Relaxed structures: ScOBr on BiTeI

In the stack, the two sheets are strained by up to about 3% to share a cell.

The stack (Bi12Br28I12O28Sc28Te12), relaxed in r2SCAN+rVV10:
120
Lattice="8.6857 0 0 0.7635 22.6646 0 0 0 27.2179" pbc="T T F"
Te 2.183 1.265 7.001
Te 6.527 1.261 7
Te 4.479 5.042 6.995
Te 8.825 5.04 6.996
Te 2.437 8.823 6.993
Te 6.781 8.819 6.993
Te 4.739 12.602 6.995
Te 9.082 12.599 6.997
Te 2.696 16.378 7.001
Te 7.039 16.377 7
Te 4.994 20.152 7.002
Te 9.337 20.152 7.003
Bi 0 0.001 8.714
Bi 4.343 0.001 8.718
Bi 2.301 3.779 8.71
Bi 6.64 3.778 8.708
Bi 0.256 7.556 8.7
Bi 4.596 7.557 8.706
Bi 2.555 11.334 8.705
Bi 6.894 11.334 8.703
Bi 0.51 15.112 8.71
Bi 4.85 15.11 8.713
Bi 2.808 18.888 8.718
Bi 7.149 18.888 8.717
I 0.102 2.523 10.784
I 4.447 2.51 10.804
I 2.412 6.303 10.785
I 6.743 6.283 10.767
I 0.379 10.072 10.759
I 4.714 10.058 10.789
I 2.683 13.85 10.795
I 7.021 13.83 10.781
I 0.634 17.622 10.797
I 4.97 17.617 10.813
I 2.921 21.405 10.813
I 7.258 21.397 10.804
Br 4.651 0.172 14.395
Br 1.001 1.779 14.414
Br 6.014 3.412 14.4
Br 2.338 5.014 14.41
Br 7.368 6.648 14.424
Br 3.686 8.262 14.395
Br 8.694 9.881 14.43
Br 5.034 11.513 14.404
Br 1.352 13.117 14.405
Br 6.373 14.751 14.416
Br 2.716 16.357 14.393
Br 7.722 17.981 14.403
Br 4.069 19.596 14.397
Br 9.091 21.214 14.4
Sc 0.309 0.167 16.393
Sc 5.326 1.788 16.386
Sc 1.659 3.406 16.397
Sc 6.678 5.026 16.396
Sc 3.011 6.645 16.39
Sc 8.028 8.264 16.407
Sc 4.36 9.882 16.387
Sc 0.69 11.503 16.4
Sc 5.708 13.122 16.395
Sc 2.041 14.741 16.387
Sc 7.059 16.362 16.395
Sc 3.392 17.978 16.386
Sc 8.41 19.597 16.388
Sc 4.741 21.215 16.386
O 7.16 0.98 17.013
O 3.494 2.597 17.016
O 8.512 4.215 17.018
O 4.843 5.835 17.015
O 1.177 7.454 17.019
O 6.192 9.075 17.018
O 2.527 10.692 17.015
O 7.542 12.313 17.018
O 3.873 13.93 17.015
O 8.894 15.55 17.015
O 5.225 17.168 17.017
O 1.558 18.787 17.013
O 6.575 20.407 17.014
O 2.909 22.023 17.016
O 4.653 0.17 17.604
O 0.984 1.786 17.611
O 6.001 3.406 17.606
O 2.336 5.027 17.61
O 7.351 6.643 17.618
O 3.684 8.264 17.604
O 8.703 9.886 17.62
O 5.034 11.502 17.608
O 1.368 13.123 17.609
O 6.384 14.741 17.612
O 2.716 16.359 17.603
O 7.735 17.98 17.608
O 4.066 19.596 17.603
O 9.084 21.215 17.606
Sc 2.82 0.979 18.229
Sc 7.836 2.597 18.23
Sc 4.169 4.215 18.23
Sc 0.501 5.834 18.232
Sc 5.516 7.454 18.232
Sc 1.852 9.074 18.232
Sc 6.866 10.694 18.232
Sc 3.201 12.312 18.23
Sc 8.219 13.932 18.23
Sc 4.549 15.549 18.23
Sc 0.883 17.168 18.229
Sc 5.899 18.788 18.229
Sc 2.232 20.406 18.229
Sc 7.249 22.026 18.228
Br 7.165 0.979 20.216
Br 3.497 2.598 20.218
Br 8.511 4.217 20.217
Br 4.842 5.837 20.217
Br 1.175 7.455 20.218
Br 6.193 9.074 20.218
Br 2.528 10.694 20.217
Br 7.547 12.312 20.217
Br 3.879 13.931 20.218
Br 8.893 15.551 20.217
Br 5.224 17.17 20.216
Br 1.557 18.787 20.216
Br 6.575 20.407 20.217
Br 2.909 22.025 20.217
